Relaxed structures from a DFT study of a Ge dangling bond (backed by two Si and one Ge) near the interface of SiO2 on relaxed Si0.5Ge0.5(001)

They can include metastable forms and reference structures, such as a clean host or a free molecule. Learned potentials proposed many of the starting structures, and made any amorphous part.

A periodic cell (Ge94H7O144Si178, net moment 1 μB), relaxed in HSE06:
423
Lattice="11.1006 11.1006 0 -11.1006 11.1006 0 0.0499 0.6202 30.3851" pbc="T T T"
O -0.658 5.548 0.147
O -0.653 16.645 0.147
O -0.145 0.355 0.347
O -0.146 11.458 0.347
O -5.723 9.181 0.423
O 5.375 9.182 0.426
Ge 1.689 7.321 0.505
O -7.552 10.957 0.467
O 3.547 10.96 0.466
Ge -4.45 12.257 0.531
Ge 6.651 12.257 0.532
Ge 1.69 18.42 0.505
Si 4.701 4.792 0.726
Si 4.702 15.892 0.726
Si 0.966 1.468 0.794
Si -4.477 6.303 0.766
Si -1.17 10.273 0.825
Si 9.93 10.272 0.824
Si 0.963 12.572 0.793
Si -4.478 17.404 0.767
Si -1.576 4.456 0.92
Si -1.575 15.556 0.92
Si -5.245 8.304 1.726
Si 5.855 8.305 1.728
Si -8.386 11.429 1.829
Si 2.713 11.432 1.827
Si 2.857 5.741 1.9
Ge 0.106 8.563 1.942
Ge -5.469 14.029 1.923
Ge 5.632 14.029 1.925
Si 2.857 16.841 1.9
Ge 0.105 19.663 1.942
Ge -0.116 3.038 2.106
Si -2.863 11.267 2.061
Si 8.238 11.267 2.061
Ge -0.118 14.138 2.109
Si -2.895 5.654 2.34
Si -2.895 16.755 2.34
Ge -6.869 7.194 3.24
Ge 4.232 7.195 3.24
Si 1.46 4.377 3.314
Si -4.11 9.739 3.306
Si 6.991 9.739 3.307
Si -9.562 9.899 3.302
Si 1.538 9.901 3.301
Ge -6.977 12.701 3.3
Ge 4.124 12.701 3.3
Si 1.46 15.478 3.315
Ge -1.367 7.184 3.371
Ge -1.367 18.284 3.371
Ge -1.498 1.582 3.465
Ge -1.5 12.682 3.466
Si -4.158 15.266 3.549
Si 6.943 15.267 3.55
Ge -5.56 11.184 4.642
Ge 5.54 11.184 4.643
Si 2.787 2.999 4.723
Ge -5.581 5.686 4.734
Ge 0.041 5.716 4.725
Ge 5.52 5.686 4.734
Si -8.243 8.54 4.71
Si 2.858 8.542 4.709
Ge -11.054 11.231 4.697
Ge 0.047 11.231 4.697
Si 2.787 14.099 4.723
Ge 0.041 16.817 4.726
Si -2.73 8.53 4.784
Si 8.371 8.529 4.784
Si -2.771 2.925 4.933
Si -2.772 14.025 4.933
Ge 1.438 1.564 6.103
Si 4.119 4.348 6.14
Ge -4.102 7.075 6.116
Ge 1.469 7.128 6.1
Si -6.935 9.89 6.117
Si -1.365 9.895 6.133
Si 4.165 9.89 6.118
Si 9.736 9.896 6.133
Ge 1.438 12.664 6.103
Si 4.119 15.448 6.14
Ge -4.103 18.175 6.117
Ge 1.469 18.228 6.101
Si -1.363 4.354 6.16
Ge -4.163 12.557 6.16
Ge 6.938 12.557 6.159
Si -1.363 15.453 6.16
Ge 0.042 2.974 7.519
Si -2.746 5.689 7.531
Si 2.777 5.701 7.523
Ge -5.515 8.527 7.491
Ge 0.041 8.527 7.515
Ge 5.584 8.527 7.491
Si -8.299 11.245 7.501
Si -2.74 11.212 7.534
Si 2.8 11.244 7.503
Si 8.36 11.212 7.534
Ge -5.552 14.058 7.503
Ge 0.043 14.073 7.519
Ge 5.549 14.058 7.503
Si -2.746 16.789 7.53
Si 2.778 16.8 7.524
Ge 0.041 19.628 7.514
Si -4.108 4.308 8.891
Si 1.437 4.334 8.909
Ge -1.394 7.112 8.909
Ge 4.159 7.115 8.883
Si -9.646 9.886 8.904
Si -4.105 9.866 8.901
Si 1.453 9.885 8.907
Si 6.994 9.866 8.9
Ge -6.959 12.658 8.912
Ge -1.384 12.652 8.898
Ge 4.141 12.658 8.912
Ge 9.715 12.654 8.897
Si -4.108 15.408 8.892
Si 1.438 15.431 8.909
Ge -1.394 18.212 8.908
Ge 4.161 18.215 8.882
Ge 0.011 5.673 10.291
Si -2.772 8.518 10.289
Si 2.806 8.513 10.292
Si 8.326 8.517 10.286
Ge -5.505 11.249 10.286
Ge 0.044 11.248 10.303
Ge 5.595 11.25 10.287
Si -8.305 14.085 10.293
Si -2.739 14.058 10.281
Si 2.796 14.082 10.295
Si 8.36 14.061 10.282
Ge -5.531 16.787 10.264
Ge 0.011 16.77 10.289
Ge 5.57 16.787 10.265
Si 2.808 19.613 10.289
Ge 0.046 22.35 10.297
Si -1.405 9.877 11.644
Si -1.406 20.979 11.634
Si -1.398 4.309 11.682
Ge -4.132 7.101 11.676
Ge 1.445 7.07 11.672
Si -6.921 9.881 11.654
Si 4.18 9.881 11.655
Ge -9.646 12.69 11.704
Ge -4.085 12.671 11.695
Ge 1.457 12.685 11.709
Ge 7.013 12.675 11.697
Si -6.945 15.444 11.664
Si -1.397 15.406 11.682
Si 4.156 15.443 11.664
Ge -4.132 18.199 11.676
Ge 1.448 18.167 11.666
Si -2.774 5.67 13.034
Ge -0.018 8.483 13.001
Si -8.243 11.259 13.031
Si 2.861 11.255 13.04
Si -2.775 16.765 13.033
Ge -0.023 19.58 12.983
Ge 0.032 3.003 13.116
Si 2.783 5.643 13.087
Ge -5.562 8.506 13.082
Ge 5.538 8.506 13.081
Si -2.718 11.235 13.064
Si 8.388 11.239 13.055
Ge -5.497 14.144 13.053
Ge 0.032 14.1 13.119
Ge 5.604 14.148 13.061
Si 2.783 16.741 13.087
Si 1.418 9.882 14.286
Si 1.4 20.98 14.261
Ge -1.384 7.005 14.415
Si -4.065 9.837 14.41
Si 7.048 9.833 14.396
Ge -6.836 12.679 14.425
Ge 4.256 12.676 14.437
Ge -1.38 18.102 14.407
Ge 4.075 7.096 14.473
Ge -1.388 12.669 14.483
Ge 9.712 12.674 14.48
Si -4.153 15.537 14.502
Si 6.948 15.547 14.504
Ge 4.07 18.197 14.471
Si 1.459 4.317 14.564
Si 1.46 15.416 14.566
Si 2.614 19.627 15.732
Si -2.714 8.459 15.772
Si 2.632 8.517 15.757
Ge -5.379 11.235 15.806
Ge 0.101 11.21 15.776
Ge 5.754 11.243 15.794
Si -2.778 14.13 15.808
Si 8.327 14.142 15.805
Si -2.71 19.555 15.761
Ge 0.096 22.308 15.764
Ge 5.523 5.829 15.95
Si -8.268 13.965 15.889
Si 2.828 13.966 15.902
Ge 0.054 5.738 15.966
Ge 0.052 16.836 15.964
Ge 5.521 16.939 15.954
Ge 3.782 10.273 16.847
Ge -7.348 10.258 16.858
Si -0.914 20.51 16.948
Si -0.91 9.409 16.952
Si -9.08 11.949 16.964
Si 2.031 11.944 16.973
Si 0.823 7.754 17.102
Si 0.819 18.856 17.093
Si 6.954 7.31 17.247
Si -3.971 12.663 17.157
Si 7.14 12.675 17.155
Si -6.879 15.36 17.235
Si 4.225 15.362 17.238
Ge -1.273 4.156 17.331
Si -4.146 7.312 17.264
Ge -1.28 15.255 17.328
H -0.289 3.08 17.809
H -0.294 14.182 17.811
O -2.751 12.037 18.09
O 8.362 12.05 18.083
O -3.453 6.196 18.213
O -3.452 17.31 18.212
O -4.726 8.449 18.308
O 6.36 8.455 18.274
H -7.164 9.874 18.32
O 3.275 5.071 18.35
Si -5.618 13.735 18.4
Si 5.487 13.734 18.403
O 3.283 16.181 18.351
O -1.313 9.857 18.49
O -1.324 20.955 18.484
O -9.277 11.848 18.623
O 1.839 11.835 18.634
O 1.037 18.759 18.742
O 1.038 7.657 18.751
O 4.328 12.647 18.815
O -6.785 12.652 18.8
Si -2.303 5.454 19.062
Si -2.305 16.558 19.058
Si -2.203 11.001 19.201
Si 8.889 11.003 19.194
O 0.872 5.187 19.505
Si -8.217 12.652 19.547
O 0.877 16.29 19.501
O 2.224 3.005 19.609
Si 2.356 4.583 19.594
O -1.273 6.591 19.608
Si 2.89 12.654 19.553
O 2.231 14.109 19.591
Si 2.361 15.687 19.59
O -1.272 17.689 19.609
Si 0.324 6.676 19.821
Si -4.564 9.087 19.787
Si 6.511 9.097 19.752
O -3.522 10.313 19.842
O 7.553 10.326 19.815
O -4.964 14.218 19.801
O 6.15 14.22 19.799
Si 0.327 17.778 19.815
O -6.011 9.614 20.318
O 5.05 9.611 20.257
O -1.277 11.762 20.308
O 9.816 11.757 20.306
O -3.017 15.868 20.347
O -3.009 4.767 20.355
O 7.019 7.982 20.829
O -4.061 7.966 20.859
Si -4.45 15.311 20.852
Si 6.657 15.31 20.856
O -5.566 16.477 20.926
O 5.54 16.475 20.93
O 2.958 5.006 21.02
O -7.944 12.135 21.037
O 2.962 16.104 21.018
O 3.866 7.424 21.084
O 3.15 12.157 21.052
O 3.873 18.523 21.09
O 0.665 7.104 21.334
O 0.671 18.208 21.327
Si 4.283 8.922 21.517
Si 4.159 5.91 21.563
Si -6.804 8.911 21.551
Si 4.163 17.007 21.565
Si -0.702 11.404 21.786
Si 10.404 11.4 21.78
O -8.098 9.742 22.012
O 2.99 9.749 21.99
O -1.156 9.877 22.015
O -10.196 11.446 22.024
O 0.898 11.449 22.036
O -1.143 20.973 22.008
Si -8.601 11.272 22.221
Si 2.494 11.277 22.224
O -4.282 14.565 22.262
O 6.819 14.561 22.265
Si 6.801 7.992 22.436
Si -4.29 7.972 22.464
O -5.708 8.725 22.75
O 5.39 8.761 22.711
Si 0.501 6.865 22.918
O -1.391 12.358 22.88
O 9.719 12.352 22.877
Si 0.504 17.966 22.911
O -4.279 6.47 23.035
O -4.296 17.594 23.02
O 4.143 5.807 23.174
O -3.128 8.731 23.234
O 7.971 8.741 23.205
O 4.145 16.903 23.176
O -0.113 5.418 23.275
Si -1.581 9.093 23.345
O -0.108 16.518 23.266
Si -1.581 20.19 23.335
O -0.561 7.888 23.538
O -0.563 18.984 23.531
O 1.907 7.055 23.674
O 3.04 11.739 23.674
O -8.06 11.75 23.667
O 1.909 18.155 23.67
Si 6.49 14.148 23.786
Si -4.613 14.16 23.784
O 5.105 13.342 23.903
O -5.996 13.352 23.905
O -1.329 3.436 24.238
Si 9.217 13.05 24.238
Si -1.887 13.058 24.241
O -1.329 14.543 24.237
O -3.493 13.123 24.295
O 7.611 13.108 24.288
Si 3.172 6.332 24.358
Si 3.17 17.43 24.358
Si -1.032 4.967 24.526
Si -3.988 5.911 24.528
Si -1.035 16.077 24.515
Si -3.993 17.03 24.509
O -4.624 15.54 24.647
O -2.392 5.819 24.682
O -1.516 9.976 24.655
Si -7.102 12.515 24.728
Si 3.999 12.51 24.73
O 6.482 15.522 24.66
O -2.395 16.931 24.653
O -1.52 21.067 24.65
O 2.745 5.066 25.246
O 2.739 16.163 25.243
O 3.928 7.405 25.291
O 3.925 18.5 25.294
O -8.006 13.588 25.513
O 3.097 13.587 25.513
O -4.603 6.967 25.598
O 6.502 6.981 25.589
O -1.368 12.331 25.587
O 9.733 12.321 25.584
O -6.434 11.527 25.839
O 4.668 11.527 25.843
O -0.238 5.122 25.915
Si -0.981 10.798 25.89
Si 10.118 10.787 25.886
O -0.249 16.239 25.908
O 0.625 10.637 26.025
O 0.623 21.729 26.021
Si 3.148 3.899 26.272
Si -5.937 7.573 26.318
Si 5.168 7.576 26.315
Si 3.147 14.999 26.27
O -5.87 9.131 26.757
O 5.232 9.132 26.761
O -6.52 15.271 26.962
O 4.579 15.276 26.959
Si -6.622 10.527 27.114
Si 4.479 10.528 27.118
O -1.655 10.214 27.24
O 9.444 10.205 27.236
O -8.214 10.297 27.305
O 2.888 10.299 27.309
Si -9.689 10.904 27.409
Si 1.414 10.908 27.414
O 2.122 3.857 27.49
Si -0.504 5.042 27.496
O 2.123 14.959 27.49
Si -0.508 16.148 27.489
O 4.949 6.687 27.647
O -9.764 12.482 27.678
O 1.34 12.485 27.685
O 4.943 17.79 27.655
O -2.004 5.552 27.841
O -2.007 16.656 27.84
O -0.316 3.517 28.05
O -0.318 14.621 28.037
Si -5.958 16.247 28.114
Si 5.14 16.248 28.116
O 0.564 6.037 28.205
O 0.562 17.14 28.202
Si 1.153 2.856 28.274
Si 1.15 13.962 28.273
O -4.411 15.812 28.275
O 6.689 15.816 28.273
O -6.101 11.128 28.544
O 5.001 11.129 28.547
Si -0.956 9.685 28.596
O 0.603 10.16 28.596
Si -0.957 20.783 28.595
O 0.602 21.259 28.593
O -0.897 8.092 28.763
O -0.899 19.191 28.768
Si -3.138 5.397 28.978
Si -3.138 16.498 28.979
Si 0.164 7.039 29.414
Si 0.165 18.138 29.414
O 4.401 4.998 29.544
O 4.402 16.094 29.546
O -3.666 6.791 29.659
H -3.677 13.399 29.681
H 7.422 13.399 29.681
O -3.667 17.891 29.66
O 1.559 2.824 29.828
O -1.777 10.313 29.829
O 9.323 10.315 29.827
O 1.55 13.936 29.829
O -2.527 4.444 30.155
Si -6.047 11.252 30.184
Si 5.053 11.253 30.187
O -2.525 15.545 30.155
H 2.769 8.938 30.364
H 2.77 20.038 30.364

A periodic cell (Ge94H7O144Si178, charge -1), relaxed in HSE06:
423
Lattice="11.1006 11.1006 0 -11.1006 11.1006 0 0.0499 0.6202 30.3851" pbc="T T T"
O -0.669 5.553 0.138
O -0.674 16.66 0.138
O -0.147 0.357 0.345
O -0.144 11.458 0.344
O -5.727 9.18 0.421
O 5.374 9.179 0.426
Ge 1.685 7.318 0.504
O -7.555 10.957 0.461
O 3.546 10.956 0.466
Ge -4.453 12.257 0.531
Ge 6.648 12.257 0.534
Ge 1.683 18.421 0.505
Si 4.701 4.79 0.727
Si 4.699 15.891 0.725
Si 0.963 1.47 0.794
Si -4.479 6.303 0.766
Si -1.169 10.274 0.824
Si 9.929 10.273 0.825
Si 0.967 12.571 0.793
Si -4.478 17.403 0.768
Si -1.578 4.458 0.918
Si -1.577 15.561 0.918
Si -5.248 8.305 1.726
Si 5.853 8.302 1.731
Si -8.388 11.428 1.826
Si 2.713 11.428 1.83
Si 2.855 5.74 1.899
Ge 0.103 8.563 1.943
Ge -5.472 14.028 1.926
Ge 5.628 14.029 1.926
Si 2.854 16.841 1.898
Ge 0.102 19.664 1.944
Ge -0.119 3.039 2.105
Si -2.863 11.267 2.06
Si 8.236 11.266 2.062
Ge -0.117 14.142 2.103
Si -2.897 5.653 2.34
Si -2.897 16.753 2.342
Ge -6.871 7.194 3.239
Ge 4.229 7.193 3.242
Si 1.458 4.377 3.315
Si -4.111 9.739 3.305
Si 6.989 9.739 3.308
Si -9.564 9.9 3.302
Si 1.537 9.899 3.303
Ge -6.98 12.699 3.3
Ge 4.121 12.699 3.302
Si 1.458 15.478 3.315
Ge -1.37 7.183 3.372
Ge -1.37 18.283 3.374
Ge -1.501 1.583 3.465
Ge -1.499 12.685 3.463
Si -4.16 15.265 3.552
Si 6.94 15.266 3.55
Ge -5.562 11.183 4.643
Ge 5.539 11.183 4.646
Si 2.785 2.998 4.724
Ge 0.039 5.716 4.727
Ge 5.517 5.685 4.737
Si -8.246 8.54 4.709
Si 2.855 8.54 4.712
Ge -11.056 11.231 4.697
Ge 0.044 11.231 4.697
Si 2.785 14.099 4.724
Ge 0.039 16.816 4.727
Ge 5.517 16.786 4.735
Si -2.733 8.53 4.784
Si 8.368 8.529 4.787
Si -2.775 2.924 4.934
Si -2.773 14.024 4.933
Ge 1.435 1.564 6.105
Si 4.115 4.347 6.142
Ge -4.106 7.075 6.118
Ge 1.466 7.128 6.103
Si -6.938 9.89 6.116
Si -1.368 9.895 6.133
Si 4.162 9.889 6.12
Si 9.733 9.896 6.135
Ge 1.435 12.664 6.106
Si 4.116 15.447 6.142
Ge -4.106 18.176 6.12
Ge 1.467 18.228 6.102
Si -1.366 4.353 6.161
Ge -4.165 12.556 6.161
Ge 6.935 12.557 6.162
Si -1.366 15.453 6.162
Ge 0.039 2.973 7.522
Si -2.749 5.688 7.532
Si 2.775 5.7 7.526
Ge -5.521 8.527 7.491
Ge 0.038 8.528 7.518
Ge 5.58 8.526 7.496
Si -8.302 11.244 7.503
Si -2.743 11.211 7.536
Si 2.798 11.244 7.505
Si 8.357 11.211 7.537
Ge -5.554 14.057 7.504
Ge 0.039 14.072 7.522
Ge 5.545 14.057 7.506
Si -2.748 16.788 7.533
Si 2.775 16.8 7.525
Ge 0.038 19.627 7.517
Si -4.111 4.308 8.894
Si 1.432 4.334 8.911
Ge -1.398 7.112 8.911
Ge 4.155 7.114 8.888
Si -9.649 9.885 8.907
Si -4.111 9.865 8.9
Si 1.451 9.885 8.91
Si 6.99 9.867 8.905
Ge -1.385 12.649 8.902
Ge -6.963 12.659 8.914
Ge 4.139 12.656 8.917
Ge 9.712 12.653 8.901
Si -4.111 15.407 8.895
Si 1.435 15.431 8.911
Ge -1.397 18.212 8.912
Ge 4.158 18.214 8.884
Si 2.792 2.986 10.296
Ge 0.008 5.673 10.295
Si -2.78 8.518 10.289
Si 2.804 8.513 10.297
Si 8.322 8.516 10.29
Ge 0.043 11.247 10.308
Ge 5.592 11.248 10.295
Ge -5.507 11.25 10.287
Si -2.741 14.058 10.284
Si 2.792 14.082 10.297
Si 8.355 14.057 10.286
Ge -5.533 16.786 10.268
Ge 0.008 16.768 10.292
Ge 5.565 16.785 10.268
Si 2.804 19.611 10.291
Ge 0.041 22.347 10.302
Si -1.412 9.874 11.641
Si -1.415 20.98 11.641
Si -1.404 4.309 11.684
Ge -4.134 7.097 11.679
Ge 1.438 7.073 11.677
Si -6.923 9.88 11.653
Si 4.176 9.88 11.663
Ge -9.652 12.692 11.706
Ge -4.087 12.671 11.7
Ge 1.461 12.682 11.714
Ge 7.007 12.677 11.705
Si -6.952 15.448 11.669
Si -1.398 15.403 11.687
Si 4.157 15.437 11.667
Ge -4.139 18.203 11.682
Ge 1.446 18.163 11.671
Si -2.781 5.665 13.043
Ge -0.021 8.493 13.001
Si -8.245 11.26 13.029
Si 2.862 11.256 13.05
Si -2.778 16.766 13.033
Ge -0.029 19.577 12.985
Ge 0.025 3.003 13.121
Si 2.784 5.653 13.095
Ge -5.565 8.506 13.082
Ge 5.536 8.504 13.092
Si -2.716 11.235 13.065
Si 8.373 11.232 13.067
Ge -5.498 14.15 13.055
Ge 0.032 14.096 13.123
Ge 5.587 14.134 13.074
Si 2.781 16.732 13.09
Si 1.416 9.878 14.285
Si 1.398 20.981 14.257
Ge -1.383 7.004 14.41
Si -4.063 9.833 14.408
Si 7.018 9.853 14.42
Ge -6.837 12.68 14.425
Ge -1.383 18.099 14.413
Ge 4.039 7.131 14.489
Ge 4.278 12.643 14.461
Ge -1.378 12.658 14.492
Ge 9.697 12.678 14.481
Si -4.158 15.546 14.508
Si 6.938 15.538 14.508
Ge 4.07 18.194 14.469
Si 1.452 4.324 14.563
Si 1.477 15.389 14.574
Si 2.613 19.627 15.726
Si -2.709 8.457 15.771
Si 2.672 8.619 15.782
Ge -5.377 11.234 15.803
Ge 0.132 11.221 15.786
Si -2.774 14.13 15.801
Si 8.298 14.12 15.82
Si -2.721 19.557 15.757
Ge 0.091 22.31 15.755
Ge 5.506 5.852 15.941
Ge 5.637 11.139 15.86
Si 2.826 13.913 15.911
Si -8.271 13.97 15.885
Ge 0.053 5.745 15.972
Ge 0.062 16.825 15.956
Ge 5.51 16.935 15.962
Si -0.895 9.412 16.933
Ge -7.35 10.259 16.853
Si -0.917 20.507 16.936
Si 2.112 11.837 17.001
Si -9.083 11.951 16.955
Si 0.855 7.772 17.071
Si 7.094 12.613 17.124
Si 0.816 18.853 17.083
Si -3.966 12.665 17.153
Si 4.209 15.343 17.227
Si -6.876 15.366 17.228
Ge -1.289 4.152 17.325
Si -4.147 7.311 17.261
Si 6.96 7.299 17.256
Ge 3.851 10.106 17.269
Ge -1.264 15.241 17.323
H -0.301 3.082 17.813
H -0.28 14.168 17.802
O -2.747 12.044 18.09
O 8.333 12.028 18.078
O -3.458 6.2 18.219
O -3.457 17.258 18.185
O 6.417 8.426 18.325
O -4.72 8.454 18.309
H -7.167 9.875 18.316
O 3.28 5.063 18.355
Si -5.615 13.739 18.393
Si 5.494 13.739 18.386
O 3.258 16.132 18.359
O -1.305 9.856 18.476
O -1.31 20.958 18.476
O -9.278 11.851 18.616
O 1.049 7.666 18.73
O 1.799 11.886 18.654
O 1.031 18.765 18.736
O -6.789 12.665 18.801
O 4.302 12.725 18.867
Si -2.298 16.541 19.045
Si -2.297 5.464 19.062
Si -2.185 11.002 19.188
Si 8.897 11.002 19.184
O 0.88 5.201 19.515
Si -8.224 12.659 19.541
O 0.856 16.3 19.508
O 2.208 3.007 19.616
Si 2.357 4.585 19.597
O -1.265 6.607 19.592
Si 2.859 12.671 19.583
Si 2.335 15.684 19.612
O -1.287 17.699 19.589
O 2.18 14.114 19.71
O 6.224 14.233 19.75
Si 0.332 6.697 19.802
Si -4.546 9.094 19.784
Si 6.554 9.082 19.794
O -3.503 10.317 19.841
O -4.957 14.214 19.798
Si 0.31 17.791 19.807
O 7.594 10.31 19.853
O -5.987 9.631 20.323
O 5.111 9.607 20.331
O -1.257 11.76 20.3
O 9.834 11.76 20.292
O -3.001 15.856 20.345
O -2.993 4.805 20.38
Si -4.436 15.303 20.848
Si 6.673 15.311 20.838
O -4.045 7.973 20.86
O 7.062 7.965 20.872
O -5.548 16.471 20.928
O 5.529 16.451 20.913
O 2.973 4.997 21.023
O -7.955 12.137 21.032
O 2.936 16.158 21.025
O 3.886 7.414 21.099
O 3.146 12.128 21.066
O 3.913 18.536 21.096
O 0.664 7.129 21.321
O 0.639 18.233 21.322
Si 4.176 5.897 21.565
Si -6.774 8.924 21.556
Si 4.312 8.903 21.554
Si 4.172 17.012 21.561
Si -0.693 11.395 21.778
Si 10.403 11.398 21.768
O -8.073 9.744 22.021
O 3.018 9.724 22.03
O -1.192 9.883 22.011
O -10.196 11.405 22.023
O -1.189 20.987 22.014
O 0.903 11.396 22.054
Si 2.502 11.249 22.237
Si -8.599 11.267 22.217
O 6.813 14.549 22.246
O -4.273 14.558 22.262
Si -4.276 7.964 22.462
Si 6.821 7.96 22.471
O -5.678 8.744 22.758
O 5.405 8.713 22.76
Si 0.517 6.886 22.904
O -1.359 12.371 22.869
O 9.752 12.377 22.865
Si 0.504 17.987 22.907
O -4.295 6.456 23.02
O -4.278 17.555 23.038
O 4.164 5.783 23.178
O 4.161 16.899 23.174
O -0.121 5.449 23.266
O -3.101 8.674 23.26
O 7.985 8.695 23.264
O -0.126 16.548 23.27
Si -1.57 9.095 23.352
Si -1.58 20.202 23.353
O -0.503 7.933 23.555
O 1.922 18.146 23.647
O -0.52 19.032 23.559
O 1.932 7.042 23.651
O 3.041 11.728 23.688
O -8.065 11.758 23.664
Si -4.598 14.143 23.781
Si 6.498 14.138 23.768
O -5.986 13.343 23.905
O 5.113 13.334 23.903
O -1.349 3.464 24.216
Si -1.871 13.062 24.227
Si 9.23 13.066 24.22
O -1.343 14.559 24.223
O -3.479 13.097 24.28
O 7.622 13.095 24.265
Si 3.175 17.422 24.346
Si 3.184 6.319 24.35
Si -1.038 4.991 24.514
Si -3.992 5.907 24.515
Si -1.033 16.085 24.523
Si -3.984 17.008 24.532
O 6.502 15.509 24.649
O -2.394 5.848 24.676
O -1.531 10 24.651
Si -7.099 12.512 24.724
Si 4.006 12.504 24.73
O -4.596 15.511 24.665
O -2.386 16.942 24.697
O -1.533 21.107 24.652
O 2.743 5.059 25.242
O 2.74 16.155 25.231
O 3.927 7.393 25.293
O 3.914 18.495 25.295
O -7.997 13.585 25.516
O 3.106 13.582 25.515
O -4.616 6.955 25.589
O -1.341 12.349 25.58
O 9.757 12.357 25.576
O -4.605 18.059 25.605
O -6.433 11.521 25.834
O 4.679 11.524 25.847
O -0.245 5.129 25.906
Si -0.975 10.811 25.884
Si 10.123 10.819 25.884
O -0.234 16.22 25.913
O 0.629 10.631 26.02
O 0.626 21.739 26.019
Si 3.151 3.898 26.27
Si -5.943 7.568 26.313
Si 5.163 7.567 26.32
Si 3.15 14.998 26.264
O -5.871 9.127 26.752
O 5.233 9.125 26.76
O -6.518 15.275 26.96
O 4.581 15.282 26.954
Si -6.621 10.524 27.11
Si 4.484 10.523 27.117
O -1.65 10.232 27.237
O 9.449 10.241 27.238
O -8.213 10.295 27.302
O 2.891 10.295 27.305
Si -9.684 10.909 27.408
Si 1.418 10.905 27.408
O 2.127 3.859 27.491
Si -0.508 5.044 27.487
O 2.126 14.958 27.486
Si -0.503 16.141 27.493
O 4.939 6.689 27.659
O -9.756 12.486 27.678
O 1.344 12.483 27.677
O 4.942 17.793 27.656
O -2.007 5.552 27.839
O -2.003 16.649 27.84
O -0.315 3.519 28.04
O -0.312 14.617 28.049
Si -5.96 16.247 28.118
Si 5.139 16.25 28.114
O 0.56 6.039 28.199
O 0.563 17.138 28.205
Si 1.154 2.86 28.272
Si 1.159 13.958 28.273
O -4.411 15.816 28.274
O 6.687 15.816 28.273
O -6.1 11.124 28.541
O 5.002 11.123 28.548
Si -0.953 9.692 28.591
O 0.607 10.162 28.593
Si -0.954 20.795 28.59
O 0.606 21.266 28.593
O -0.896 19.2 28.744
O -0.897 8.098 28.751
Si -3.139 5.397 28.978
Si -3.137 16.498 28.979
Si 0.16 7.042 29.408
Si 0.158 18.145 29.408
O 4.402 4.989 29.547
O 4.399 16.093 29.544
O -3.667 6.791 29.658
H -3.683 13.398 29.678
H 7.417 13.396 29.68
O -3.665 17.892 29.659
O 1.554 2.829 29.828
O -1.774 10.314 29.826
O 9.325 10.312 29.827
O 1.563 13.925 29.827
O -2.528 4.443 30.154
Si 5.052 11.25 30.188
Si -6.049 11.251 30.182
O -2.527 15.543 30.155
H 2.765 8.934 30.36
H 2.764 20.037 30.362
